Relaxed structures from a DFT study of the aqueous cleavage of the Si-N bond of Si(OH)3-N(CH3)2 (a cluster model of SiCN) by HF; 3 further explicit waters

They can include metastable forms and fragments. Learned potentials proposed many of the starting structures.

The reactants' complex (2 C, 1 F, 16 H, 1 N, 6 O and 1 Si atoms, singlet), relaxed in B3LYP-D4 in a continuum of water:
27
pbc="F F F"
C -0.424 -2.303 1.297
N -0.015 -1.504 0.102
C 0.234 -2.38 -1.082
Si 1.358 -0.315 0.453
O 0.87 0.564 1.699
O 1.663 0.431 -0.94
O 2.68 -1.196 0.79
F -1.233 1.843 1.612
O -0.624 3.794 -0.001
O -0.202 1.996 -1.959
O -2.026 0.393 -0.458
H -0.673 -1.623 2.12
H -1.302 -2.907 1.034
H 0.402 -2.963 1.593
H 0.461 -1.756 -1.954
H 1.08 -3.047 -0.869
H -0.668 -2.976 -1.275
H -0.007 1.111 1.685
H 0.987 1.04 -1.362
H 2.776 -1.62 1.656
H -1.857 0.953 0.343
H 0.181 4.223 0.325
H -0.848 3.1 0.68
H -0.081 2.383 -2.84
H -0.316 2.757 -1.326
H -1.586 0.888 -1.177
H -0.834 -0.889 -0.143

The products' complex (2 C, 1 F, 16 H, 1 N, 6 O and 1 Si atoms, singlet), relaxed in B3LYP-D4 in a continuum of water:
27
pbc="F F F"
C -0.334 -0.577 2.624
N -0.452 -0.796 1.165
C -1.526 -1.729 0.763
Si 0.658 2.412 -0.165
O -0.671 1.563 -0.088
O 0.752 3.732 0.821
O 2.05 1.617 0.165
F 0.825 3.009 -1.681
O 0.692 -1.269 -2.707
O -1.461 0.321 -2.27
O 1.981 -1.052 -0.347
H -1.276 -0.155 2.999
H 0.487 0.127 2.809
H -0.129 -1.532 3.125
H -1.512 -1.833 -0.329
H -1.359 -2.707 1.234
H -2.494 -1.322 1.085
H -0.595 0.148 0.683
H -0.008 4.331 0.832
H 2.083 0.648 -0.038
H 0.455 -1.129 0.79
H -0.117 -0.702 -2.587
H 0.353 -2.16 -2.882
H -1.582 0.981 -2.968
H -1.182 0.841 -1.454
H 1.565 -1.195 -1.24
H 2.799 -1.572 -0.339

An intermediate (2 C, 1 F, 16 H, 1 N, 6 O and 1 Si atoms, singlet), relaxed in B3LYP-D4 in a continuum of water:
27
pbc="F F F"
C -1.065 1.64 -0.947
N -0.806 0.254 -0.476
C -1.729 -0.693 -1.156
Si -0.727 0.056 1.486
O -2.323 0.519 1.526
O 0.504 1.192 1.484
O -0.293 -1.542 1.24
F -0.655 -0.117 3.192
O 1.487 -2.644 -0.563
O 2.611 1.625 -0.245
O 1.782 -0.315 -2.061
H -0.346 2.327 -0.492
H -2.084 1.934 -0.666
H -0.966 1.677 -2.042
H -2.761 -0.466 -0.864
H -1.482 -1.72 -0.869
H -1.627 -0.582 -2.245
H -2.704 0.561 2.415
H 0.837 1.407 2.367
H -0.175 -2.045 2.06
H 3.416 1.414 0.25
H 0.135 0.018 -0.824
H 0.861 -2.265 0.098
H 2.27 -2.894 -0.051
H 1.873 1.48 0.394
H 1.783 -1.163 -1.562
H 2.182 0.342 -1.448
